Relaxed structures: amorphous SiO2/HfO2 with an oxide layer of 75% Ge and 25% Ga

Each slab has the added oxide between SiO2 below and HfO2 above. Learned potentials melted, quenched and relaxed it. DFT then relaxed only its middle, for up to 12 steps.

A slab (Ga2Ge6Hf24O111Si24), relaxed in r2SCAN:
167
Lattice="10.5 0 0 0 10.5 0 0 0 29" pbc="T T F"
O 1.498 8.148 5.137
O 9.318 9.075 5.239
O 4.139 8.991 5.267
O 6.758 9.815 5.507
O 3.448 6.298 5.557
Si 2.994 7.885 5.74
Si 0.307 8.926 5.928
O 0.81 10.486 6.032
Si 5.265 9.789 6.193
Si 8.231 9.89 6.165
O 5.073 0.924 6.368
O 8.931 0.849 6.557
O 4.364 3.748 6.598
O 0.397 2.699 6.81
Si 3.603 5.219 6.818
Si 0.012 1.104 6.92
Si 4.455 2.186 7.205
O 2.082 4.79 7.249
O 2.825 8.132 7.348
O 10.45 8.149 7.347
O 2.952 1.601 7.403
O 5.263 8.869 7.571
O 8.076 9.159 7.598
Si 1.056 3.74 7.918
O 4.382 6.175 7.926
O 8.307 6.559 8.018
Si 4.171 7.804 8.207
Si 9.045 8.014 8.176
O 0.596 0.721 8.418
O 5.297 2.321 8.604
Si 2.056 1.378 8.736
O 6.665 4.502 8.719
O 10.365 4.466 8.725
O 1.791 2.93 9.147
Si 7.522 5.787 9.185
Si 5.834 3.447 9.618
O 3.961 8.055 9.769
O 9.237 8.396 9.808
O 2.679 0.473 9.886
O 6.599 6.9 9.912
Si 9.935 4.407 10.252
O 8.613 5.296 10.287
O 4.587 4.107 10.423
O 6.805 2.923 10.823
O 9.686 2.962 10.979
O 0.623 5.108 11.068
Si 3.998 8.266 11.366
Si 3.056 0.588 11.462
Si 6.642 6.882 11.548
Si 9.199 8.521 11.454
O 3.927 1.913 11.6
O 3.998 9.82 11.762
Si 4.122 3.467 11.867
O 6.652 5.34 11.908
O 2.703 7.561 12.019
O 5.321 7.645 12.04
O 8.02 7.561 12.028
O 0.149 8.049 12.006
Si 6.778 3.794 12.226
O 2.825 4.329 12.207
O 8.942 9.907 12.292
O 1.816 0.686 12.467
Si 1.312 4.693 12.452
Si 9.536 2.8 12.596
O 5.353 3.503 12.95
Si 1.36 7.523 12.889
O 8.129 3.456 13.041
O 0.437 3.502 13.184
O 9.761 1.416 13.339
O 1.119 5.985 13.368
Si 9.139 10.358 13.901
Hf 1.443 1.463 14.267
O 2.927 2.81 14.297
O 6.661 6.329 14.262
O 1.57 8.147 14.385
O 8.947 8.741 14.593
O 3.746 5.672 14.699
O 7.898 0.529 14.799
O 0.049 10.427 14.875
O 2.774 0.15 15.137
Ga 7.985 7.259 15.105
Ge 5.371 6.199 15.443
Ga 2.594 6.936 15.464
O 9.7 6.66 15.702
O 5.502 10.311 15.849
O 9.31 3.808 15.864
Hf 3.258 3.873 15.854
O 1.612 5.154 15.918
Hf 0.092 8.743 15.998
O 4.321 7.6 16.11
O 5.312 4.569 16.209
Ge 10.389 5.115 16.183
Ge 3.948 0.567 16.279
Ge 7.005 0.7 16.256
O 1.434 2.283 16.296
O 6.733 7.413 16.502
O 4.297 2.217 16.731
O 7.045 2.371 16.742
O 1.578 7.632 16.878
O 9.221 8.771 17.442
O 1.085 10.068 17.467
Hf 5.53 8.547 17.615
Ge 0.977 1.345 17.715
Hf 8.725 3.334 17.798
O 3.844 10.071 17.849
O 6.965 10.285 17.86
O 10.243 4.883 17.975
O 9.85 1.754 18.131
Hf 5.588 3.505 18.073
O 3.694 4.476 18.114
O 7.218 4.845 18.059
Hf 2.311 8.623 18.497
O 4.119 7.53 18.759
O 2.15 1.724 18.94
Ge 8.524 8.569 18.978
O 6.875 7.799 19.056
O 7.452 2.548 19.211
O 5.103 1.936 19.344
O 1.71 6.972 19.479
Hf 3.482 5.705 19.629
O 9.169 7.104 19.722
Hf 3.592 0.715 19.802
Hf 6.915 0.761 19.765
Hf 0.203 5.673 19.787
Hf 7.325 5.859 19.751
O 5.437 4.914 20.053
O 8.548 9.899 20.099
O 1.865 4.586 20.249
O 8.894 4.631 20.218
O 2.189 9.695 20.154
O 5.332 9.999 20.2
O 0.127 0.595 21.863
O 3.612 0.588 21.857
O 7.132 0.59 21.862
O 0.129 5.844 21.858
O 3.628 5.84 21.861
O 7.11 5.843 21.863
O 3.621 3.311 22.044
O 0.127 8.567 22.05
O 0.122 3.321 22.06
O 7.117 3.317 22.05
O 3.625 8.563 22.052
O 7.129 8.567 22.06
Hf 1.875 4.434 22.341
Hf 5.367 4.437 22.345
Hf 8.87 4.432 22.343
Hf 1.876 9.685 22.343
Hf 5.375 9.678 22.341
Hf 8.879 9.686 22.349
Hf 0.123 1.849 23.446
Hf 3.619 1.848 23.439
Hf 7.12 1.851 23.441
Hf 0.127 7.101 23.441
Hf 3.624 7.097 23.445
Hf 7.123 7.096 23.447
O 1.871 0.557 23.818
O 5.37 0.556 23.805
O 8.877 0.558 23.82
O 1.877 5.807 23.812
O 5.37 5.805 23.823
O 8.872 5.807 23.809
O 1.877 2.999 23.869
O 5.367 2.997 23.869
O 8.865 2.998 23.868
O 1.874 8.249 23.871
O 5.374 8.247 23.872
O 8.879 8.247 23.872

A slab (Ga2Ge6Hf24O111Si24), relaxed in r2SCAN:
167
Lattice="10.5 0 0 0 10.5 0 0 0 29" pbc="T T F"
O 9.98 6.447 5.224
O 8.835 9.25 5.245
O 1.002 4.284 5.57
O 8.344 1.584 5.651
Si 9.176 7.733 5.862
O 4.013 0.08 6.026
O 3.7 4.014 5.987
O 8.813 4.104 5.965
O 5.351 8.254 6.018
O 2.123 1.965 6.091
Si 10.143 5.045 6.064
O 7.734 7.048 6.054
Si 8.335 0.041 6.173
O 6.27 3.27 6.236
Si 2.203 3.553 6.396
O 1.362 9.98 6.449
Si 7.845 2.907 6.487
O 6.756 10.362 6.513
O 5.545 5.747 6.606
Si 5.262 9.753 6.642
Si 2.582 0.539 6.678
Si 6.294 7.138 6.735
Si 5.084 4.227 6.804
O 10.095 8.07 7.159
O 9.394 0.018 7.429
Si 0.196 9.522 7.514
O 10.331 5.324 7.667
O 1.98 3.914 7.984
O 7.871 2.614 8.102
O 4.989 9.603 8.229
O 2.798 0.661 8.277
O 6.611 7.559 8.283
O 4.756 4.007 8.373
O 3.897 6.498 8.407
Si 0.583 4.335 8.713
O 10.26 2.956 8.886
O 0.914 9.46 8.963
O 3.36 7.556 9.255
Si 8.809 2.488 9.409
Si 4.453 5.249 9.354
Si 4.41 8.831 9.527
Si 2.071 10.491 9.566
O 8.048 9.109 9.729
Si 7.035 7.843 9.823
O 9.054 1.012 10.01
O 5.87 5.594 9.987
O 0.673 5.098 10.119
O 3.322 9.745 10.292
O 5.633 8.371 10.486
O 8.163 3.408 10.555
O 3.437 4.952 10.555
O 1.465 1.044 10.673
O 7.893 6.775 10.777
Si 8.492 10.23 10.788
Ga 7.09 4.742 10.941
O 0.547 7.463 11.312
Si 0.53 5.856 11.528
O 7.189 0.216 11.604
O 9.578 9.584 11.816
Si 3.324 5.16 12.143
Si 1.525 0.768 12.293
Si 0.34 8.704 12.31
O 1.64 9.656 12.342
O 9.701 5.483 12.353
O 1.777 5.44 12.473
Ge 8.217 6.401 12.582
O 7.005 5.168 12.713
O 5.553 1.911 12.78
O 3.769 3.8 12.845
O 4.253 6.351 12.777
O 2.885 1.373 12.889
Si 6.76 0.847 13.01
O 0.22 1.17 13.21
Si 4.099 2.323 13.353
O 8.083 1.577 13.643
O 8.307 7.727 13.621
O 0.398 8.203 13.882
O 6.093 10.169 13.889
Si 9.565 1.664 14.281
Ge 4.531 6.389 14.502
O 10.152 3.177 14.653
O 4.099 2.361 14.976
Ge 2.152 8.454 14.967
O 5.597 7.607 15.144
O 2.923 6.676 15.19
O 4.966 4.864 15.256
Ge 6.341 9.208 15.305
Hf 9.449 7.901 15.382
O 9.465 1.017 15.788
O 7.993 9.217 15.762
O 8.866 6.139 15.872
Ge 0.709 2.982 16.012
Ge 3.799 3.733 16.035
O 1.967 4.271 16.037
O 1.702 1.599 16.3
O 1.047 7.736 16.27
O 5.544 10.106 16.583
Hf 1.982 6.191 17.224
O 3.966 2.615 17.495
O 10.243 2.964 17.537
O 3.785 4.995 17.462
O 9.536 8.083 17.516
O 6.909 4.904 17.674
Hf 8.96 1.204 17.776
O 7.022 1.956 17.76
Hf 8.615 6.208 17.818
O 3.603 7.448 17.777
O 6.88 7.491 17.773
Hf 5.174 0.965 17.934
O 0.126 5.62 17.893
Ga 1.779 1.147 18.063
Hf 5.345 6.195 18.101
O 3.207 0.056 18.307
O 0.251 0.196 18.4
O 8.403 10.122 18.925
Hf 10.264 8.877 19.126
Hf 7.056 3.543 19.188
Hf 3.584 3.732 19.248
Hf 3.572 8.811 19.219
Hf 0.106 4.043 19.258
O 1.991 4.977 19.271
Hf 6.999 8.791 19.275
O 5.408 10.019 19.327
O 8.734 4.819 19.416
O 1.801 2.382 19.512
O 1.65 8.091 19.514
O 8.828 2.314 19.614
O 5.273 4.837 19.586
O 5.235 2.271 19.697
O 5.228 7.515 19.737
O 8.707 7.568 19.77
O 3.49 3.483 21.337
O 6.995 3.488 21.339
O 10.492 3.485 21.334
O 3.505 8.737 21.345
O 7.001 8.739 21.349
O 10.496 8.734 21.346
O 3.496 0.961 21.535
O 6.997 0.965 21.541
O 10.497 0.96 21.528
O 3.496 6.214 21.532
O 6.996 6.215 21.539
O 10.497 6.213 21.532
Hf 1.746 2.079 21.819
Hf 5.245 2.079 21.825
Hf 8.748 2.08 21.822
Hf 1.747 7.33 21.827
Hf 5.248 7.331 21.831
Hf 8.748 7.333 21.832
Hf 3.493 4.744 22.918
Hf 6.995 4.744 22.923
Hf 10.494 4.743 22.917
Hf 3.498 9.995 22.926
Hf 6.998 9.997 22.93
Hf 10.499 9.998 22.924
O 1.745 0.647 23.35
O 1.743 3.454 23.287
O 5.244 3.454 23.293
O 8.745 3.455 23.291
O 1.745 5.893 23.348
O 1.75 8.705 23.296
O 5.248 8.707 23.301
O 8.748 8.706 23.304
O 5.245 0.647 23.355
O 8.752 0.648 23.352
O 5.242 5.893 23.354
O 8.747 5.894 23.352

A slab (Ga2Ge6Hf24O111Si24), relaxed in r2SCAN:
167
Lattice="10.5 0 0 0 10.5 0 0 0 29" pbc="T T F"
O 6.786 10.088 5.224
O 9.535 0.22 5.429
O 4.285 0.281 5.417
O 1.712 0.873 5.352
O 4.627 8.132 5.483
O 4.343 5.45 5.731
O 7.779 2.079 5.783
O 3.583 2.873 5.776
O 2.183 6.984 5.799
Si 5.308 9.598 5.835
Si 8.001 0.454 5.962
Si 3.167 1.306 5.985
O 9.868 6.897 6.108
Si 0.483 0.132 6.164
Si 3.774 6.914 6.195
O 8.024 4.979 6.375
O 0.832 9.074 6.437
Si 4.42 4.039 6.559
Si 0.841 7.464 6.587
Si 7.532 3.424 6.707
O 5.934 3.531 6.765
Si 8.569 6.41 6.998
O 7.524 7.674 7.24
O 5.565 9.463 7.432
O 7.997 10.326 7.491
O 0.487 0.898 7.611
O 3.092 1.121 7.59
O 3.866 6.94 7.839
Si 7.041 9.083 7.993
O 8.294 2.97 8.059
O 3.903 4.361 8.073
O 1.005 6.893 8.11
O 9.058 6.115 8.508
Si 1.804 0.98 8.555
Si 3.947 5.738 8.946
Si 10.245 7.047 9.192
O 2.148 10.129 9.431
Si 8.358 2.212 9.492
O 9.198 0.81 9.567
O 1.677 2.209 9.587
O 9.746 8.598 9.644
O 6.974 8.852 9.606
O 5.352 5.599 9.864
O 6.859 1.861 9.998
O 4.246 2.124 10.04
O 3.097 6.131 10.292
O 9.048 3.294 10.483
O 0.284 6.27 10.477
Si 9.574 10.044 10.508
Si 5.513 1.47 10.787
Si 2.8 2.32 10.779
Si 6.106 8.922 11.01
O 5.395 10.361 10.956
Si 4.536 6.248 11.139
Si 2.004 10.129 11.054
O 4.974 7.788 11.178
O 0.438 10.264 11.305
O 2.587 3.688 11.519
O 2.673 0.954 11.694
O 2.395 8.742 11.775
O 8.643 10.328 11.847
Si 0.055 6.164 12.042
Si 9.13 3.46 12.083
O 5.405 2.102 12.273
O 6.979 8.678 12.345
O 9.492 7.297 12.432
O 10.111 4.691 12.465
O 4.407 5.508 12.613
O 9.741 2.111 12.726
O 7.638 3.707 12.666
O 1.574 6.396 12.771
Ga 2.685 4.712 12.974
Si 8.972 0.749 13.169
Si 2.143 7.987 13.174
Ge 8.012 7.68 13.293
Ge 6.592 2.528 13.439
O 7.058 6.296 13.576
O 7.529 1.128 13.838
O 3.561 7.955 13.902
O 0.945 8.483 14.08
O 1.891 3.695 14.205
O 9.879 0.131 14.338
O 5.676 3.412 14.639
Hf 5.663 5.463 14.616
O 8.609 8.254 14.842
Ge 10.167 9.099 15.091
O 9.34 3.858 15.196
Ge 0.594 3.607 15.319
O 3.823 5.772 15.324
Ge 3.82 7.517 15.62
O 5.602 7.615 15.901
O 6.95 4.943 16.122
O 0.773 2.145 16.27
O 0.654 5.164 16.288
O 2.765 8.55 16.439
O 6.384 1.641 16.628
O 0.079 8.998 16.741
Ge 6.295 3.36 16.808
Hf 8.96 4.934 16.845
Hf 6.649 8.226 17.574
O 4.904 3.795 17.678
O 8.305 6.827 17.664
O 7.85 3.472 17.823
O 7.808 10.012 17.895
O 2.899 6.572 17.971
Hf 1.318 1.635 18.087
O 2.471 3.244 18.069
Hf 1.586 5.063 18.133
Hf 1.543 8.344 18.062
O 2.227 10.372 18.134
Ga 6.383 0.771 18.227
O 5.251 9.726 18.245
O 10.228 4.06 18.377
O 0.406 6.617 18.666
O 5.713 7.221 18.848
O 10.158 1.454 19.169
O 5.069 1.502 19.382
O 10.431 8.878 19.423
Hf 8.855 3.167 19.537
Hf 4.059 3.28 19.475
Hf 9.016 10.22 19.512
Hf 3.74 10.362 19.503
Hf 4.113 6.481 19.635
Hf 9.133 6.95 19.552
O 7.719 1.452 19.938
O 2.871 8.474 19.88
O 2.578 1.552 20.005
O 2.502 4.958 20.016
O 8.287 5.088 20.022
O 7.881 8.489 20.018
O 5.094 4.859 20.051
O 3.784 3.255 21.659
O 9.035 3.251 21.655
O 3.785 6.754 21.657
O 9.034 6.75 21.655
O 9.033 10.25 21.656
O 3.784 10.252 21.658
O 1.256 3.251 21.854
O 6.506 3.251 21.852
O 1.256 6.753 21.852
O 6.505 6.751 21.851
O 1.256 10.253 21.853
O 6.505 10.251 21.851
Hf 2.368 1.503 22.142
Hf 7.618 1.501 22.138
Hf 2.369 5.004 22.142
Hf 7.619 5.001 22.138
Hf 2.37 8.503 22.14
Hf 7.618 8.502 22.138
Hf 5.033 3.251 23.243
Hf 10.281 3.251 23.241
Hf 5.032 6.75 23.241
Hf 10.281 6.75 23.241
Hf 5.032 10.25 23.242
Hf 10.283 10.25 23.242
O 3.735 1.504 23.616
O 8.984 1.504 23.613
O 3.735 5.008 23.617
O 8.985 5.003 23.614
O 3.735 8.504 23.617
O 8.985 8.502 23.613
O 0.927 1.501 23.665
O 6.177 1.501 23.664
O 0.925 5.001 23.663
O 6.177 5 23.663
O 0.927 8.502 23.665
O 6.178 8.5 23.661

A slab (Ga2Ge6Hf24O111Si24), relaxed in r2SCAN:
167
Lattice="10.5 0 0 0 10.5 0 0 0 29" pbc="T T F"
O 10.209 9.089 5.326
O 7.659 10.104 5.316
O 9.969 1.146 5.413
O 5.818 1.536 5.431
O 5.078 9.391 5.391
O 4.571 6.675 5.507
O 2.568 8.235 5.526
O 1.618 2.688 5.676
Si 9.177 10.267 5.846
Si 6.171 0 5.892
O 4.926 4.071 5.878
O 2.42 5.132 5.918
Si 4.148 8.184 5.98
Si 1.2 8.951 6.04
O 7.561 3.459 6.066
O 1.77 10.483 6.052
Si 0.911 1.338 6.182
Si 6.017 2.934 6.27
Si 4.015 5.354 6.295
Si 1.333 4.062 6.511
O 10.188 4.301 6.518
Si 8.727 3.839 7.155
O 0.701 8.116 7.344
O 6.209 0.022 7.522
O 9.097 10.41 7.486
O 4.386 8.223 7.603
O 0.667 1.459 7.782
O 5.759 2.565 7.841
O 4.184 5.686 7.904
O 1.819 3.884 8.033
O 8.077 5.046 8.016
O 8.884 2.545 8.128
Si 9.695 1.157 8.372
Si 5.887 1.155 8.632
Si 4.749 7.035 8.663
O 6.361 6.863 8.873
Si 0.97 7.788 8.879
O 1.515 6.27 9.17
Si 7.212 5.522 9.335
Si 1.942 4.695 9.412
O 4.585 0.725 9.485
O 1.887 9.091 9.45
O 7.049 1.092 9.742
O 10.077 7.993 9.68
O 9.578 0.855 9.927
O 6.123 4.426 9.887
O 3.407 4.366 9.989
O 3.966 7.18 10.063
O 1.534 1.315 10.347
O 0.948 3.937 10.464
O 8.257 5.807 10.554
Si 8.183 0.564 10.725
Si 1.795 10.214 10.654
Si 4.787 4.088 10.781
O 8.344 9.49 11.043
Si 4.509 0.91 11.11
Si 9.771 8.694 11.111
O 4.813 2.525 11.255
Si 1.239 2.586 11.317
O 3.203 10.443 11.464
O 0.546 9.63 11.553
Ge 4.145 6.853 11.792
O 4.755 5.209 11.974
O 5.612 0.19 12.079
O 8.105 1.399 12.099
Si 8.697 6.15 12.079
O 5.353 8.057 12.123
O 9.539 7.527 12.184
O 10.496 2.318 12.292
O 2.468 2.784 12.361
O 9.698 5.065 12.748
O 2.829 7.147 12.88
O 7.373 6.233 12.984
Si 5.452 9.393 13.05
Si 9.299 1.674 13.129
O 6.755 8.984 13.951
O 9.685 0.492 14.104
O 8.905 2.946 14.134
Ge 2.501 3.141 14.071
O 4.226 9.546 14.091
O 4.198 3.564 14.255
Ge 10.044 4.398 14.304
Ge 6.839 7.262 14.28
O 1.291 4.392 14.406
Hf 2.826 8.276 14.593
O 5.282 6.452 14.675
O 1.258 9.378 14.869
O 1.791 1.815 14.989
O 6.541 1.323 15.072
Ge 5.085 4.768 15.249
O 8.015 7.236 15.547
Hf 0.515 0.481 15.589
Ga 7.729 2.643 15.63
O 6.761 4.267 15.617
O 9.477 4.762 15.884
O 3.056 7.759 16.413
Ge 5.687 0.924 16.501
O 3.84 4.831 16.454
O 9.051 1.63 16.619
O 3.994 0.989 16.659
Hf 8.19 5.936 16.945
O 1.304 0.102 17.576
O 6.529 2.221 17.581
O 6.346 6.059 17.597
O 6.371 10.134 17.566
O 1.51 2.93 17.842
O 1.336 6.21 17.844
Hf 2.689 4.69 17.986
Hf 8.2 0.703 18.176
Ga 2.699 7.662 18.183
O 9.275 9.591 18.215
Hf 2.857 1.393 18.252
O 9.07 6.917 18.388
O 3.929 3.256 18.73
O 3.808 8.95 18.88
O 9.529 4.411 19.009
O 3.737 6.194 18.971
Hf 0.354 9.99 19.291
Hf 5.675 2.678 19.428
Hf 0.219 2.955 19.435
Hf 0.058 6.187 19.366
Hf 5.67 6.293 19.366
Hf 5.435 9.759 19.417
O 4.399 1.01 19.521
O 9.601 1.275 19.483
O 1.229 8.117 19.671
O 6.91 0.989 19.89
O 1.626 1.099 19.925
O 6.49 4.503 19.904
O 1.508 4.56 19.935
O 6.511 8.062 19.896
O 0.284 2.808 21.546
O 5.534 2.81 21.55
O 0.289 6.311 21.548
O 5.537 6.309 21.549
O 0.287 9.813 21.549
O 5.537 9.812 21.55
O 2.812 2.81 21.748
O 8.063 2.809 21.745
O 2.816 6.308 21.747
O 8.065 6.31 21.743
O 2.815 9.81 21.746
O 8.064 9.81 21.753
Hf 1.702 1.059 22.031
Hf 6.952 1.06 22.035
Hf 1.702 4.56 22.033
Hf 6.951 4.559 22.032
Hf 1.704 8.059 22.032
Hf 6.953 8.059 22.034
Hf 4.287 2.809 23.137
Hf 9.539 2.808 23.133
Hf 4.29 6.308 23.136
Hf 9.538 6.308 23.134
Hf 4.289 9.81 23.135
Hf 9.541 9.808 23.137
O 0.337 1.06 23.506
O 5.585 1.061 23.508
O 0.334 4.559 23.503
O 5.585 4.558 23.506
O 0.336 8.061 23.505
O 5.586 8.058 23.506
O 3.144 1.06 23.559
O 8.396 1.061 23.561
O 3.143 4.56 23.561
O 8.393 4.559 23.556
O 3.145 8.06 23.558
O 8.395 8.057 23.56

A slab (Ga2Ge6Hf24O111Si24), relaxed in r2SCAN:
167
Lattice="10.5 0 0 0 10.5 0 0 0 30" pbc="T T F"
O 7.376 3.233 5.437
O 6.539 0.26 5.845
Si 7.037 1.801 6.222
O 9.09 5.178 6.338
O 6.461 5.6 6.391
Si 7.638 4.477 6.478
O 8.537 1.467 6.75
O 10.352 9.984 6.807
O 4.227 7.091 6.851
O 6.605 8.215 6.91
O 0.634 2.072 7.03
O 5.668 2.308 6.962
O 10.481 7.232 7.065
Si 6.073 9.755 7.062
Si 5.798 6.813 7.22
O 4.453 9.65 7.199
Si 9.944 0.983 7.337
O 2.06 8.692 7.332
O 3.15 3.108 7.427
O 0.946 4.693 7.439
Si 10.15 5.696 7.463
Si 0.469 8.68 7.583
Si 3.575 8.362 7.669
Si 1.544 3.213 7.768
O 7.687 3.846 7.976
Si 4.573 2.698 8.088
O 6.627 10.364 8.478
O 5.784 6.479 8.828
O 9.738 0.863 8.937
O 4.537 1.378 9.044
O 5.279 3.87 9.003
O 9.519 5.755 8.956
O 0.088 8.867 9.165
O 3.736 7.984 9.258
O 1.504 2.949 9.356
Si 6.876 3.673 9.361
Si 5.978 0.838 9.609
O 6.943 2.128 9.909
Si 10.49 10.306 9.934
Si 4.661 6.844 9.991
O 1.484 0.459 10.247
O 7.565 4.764 10.388
Si 8.834 5.834 10.423
O 3.858 5.54 10.617
Si 1.717 2.051 10.658
O 8.491 7.384 10.832
O 5.679 10.404 10.877
O 3.093 2.788 11.231
O 5.392 7.674 11.171
O 9.514 9.908 11.165
O 9.88 5.418 11.585
O 0.452 2.207 11.652
Si 3.29 4.383 11.677
Si 5.765 9.102 11.825
Si 8.746 8.644 11.856
O 1.797 4.745 12.165
O 1.303 7.242 12.261
O 7.28 9.053 12.394
Si 0.633 5.777 12.536
O 4.255 4.405 12.97
O 4.78 9.336 13.089
O 1.543 10.009 13.119
Si 0.168 2.217 13.224
O 9.575 8.335 13.224
Ge 0.827 8.477 13.409
O 9.753 3.51 13.491
O 9.621 1.046 13.786
O 5.733 1.21 14.145
O 1.548 2.135 14.071
O 0.229 5.786 14.154
Si 4.391 5.006 14.474
O 5.252 6.364 14.456
Ga 2.046 0.478 14.558
Ge 5.177 10.1 14.594
O 1.368 8.066 15.028
Hf 9.318 4.498 15.087
Si 8.909 1.343 15.2
O 7.877 2.679 15.225
O 2.984 5.325 15.213
O 5.263 3.887 15.317
O 8.009 5.862 15.283
Ge 6.075 2.382 15.408
O 3.607 10.273 15.414
O 8.049 0.053 15.64
O 5.99 9.034 15.674
Hf 6.522 7.088 15.755
Hf 1.437 6.324 15.933
O 0.476 4.323 16.242
O 1.427 0.089 16.274
O 9.996 1.725 16.327
O 5.708 1.511 16.822
O 8.118 8.077 17.093
Ge 8.16 9.833 17.214
Hf 2.892 9.404 17.267
Si 0.445 0.714 17.439
O 5.747 6.583 17.406
O 10.434 6.611 17.37
O 2.597 7.405 17.387
Ge 0.152 3.599 17.813
O 9.708 10.253 17.861
O 8.989 3.822 18.193
O 0.926 2.063 18.25
Ge 9.092 7.09 18.313
Ga 5.684 0.977 18.535
O 1.507 10.093 18.549
O 4.378 10.058 18.544
O 7.218 10.338 18.61
O 1.252 4.574 18.849
O 4.284 4.96 19.048
O 7.941 5.966 19.027
Hf 2.549 6.209 19.295
Hf 5.868 6.321 19.343
O 9.327 8.269 19.581
O 5.673 2.358 19.66
O 4.111 7.438 19.799
O 1.373 7.517 20.105
Hf 8.436 4.165 20.259
O 6.472 8.032 20.31
Hf 0.927 9.346 20.414
O 9.78 2.71 20.489
Hf 4.416 3.592 20.513
Hf 4.596 9.232 20.518
Hf 7.925 9.446 20.507
O 2.773 2.499 20.579
Hf 1.087 3.502 20.654
O 6.315 4.902 20.841
O 2.646 5.108 21.021
O 9.857 5.22 20.983
O 2.776 10.035 20.977
O 9.727 10.322 21.015
O 6.183 10.466 20.986
O 1.016 3.923 22.628
O 4.51 3.924 22.626
O 8.012 3.928 22.622
O 1.01 9.174 22.624
O 4.518 9.175 22.622
O 8.009 9.176 22.625
O 1.011 1.199 22.824
O 4.515 1.199 22.818
O 8.013 1.204 22.809
O 1.015 6.449 22.82
O 4.512 6.451 22.816
O 8.012 6.452 22.817
Hf 2.762 0.087 23.107
Hf 6.265 0.084 23.107
Hf 9.76 0.086 23.108
Hf 2.763 5.334 23.112
Hf 6.261 5.336 23.107
Hf 9.762 5.338 23.107
Hf 1.012 2.672 24.212
Hf 4.514 2.669 24.209
Hf 8.012 2.671 24.204
Hf 1.013 7.92 24.208
Hf 4.514 7.92 24.207
Hf 8.011 7.921 24.209
O 2.764 1.521 24.635
O 6.267 1.52 24.632
O 9.758 1.523 24.635
O 2.762 3.962 24.586
O 6.261 3.961 24.578
O 9.761 3.964 24.579
O 2.764 6.773 24.635
O 6.261 6.77 24.634
O 9.762 6.772 24.633
O 2.763 9.213 24.576
O 6.262 9.213 24.583
O 9.757 9.214 24.58
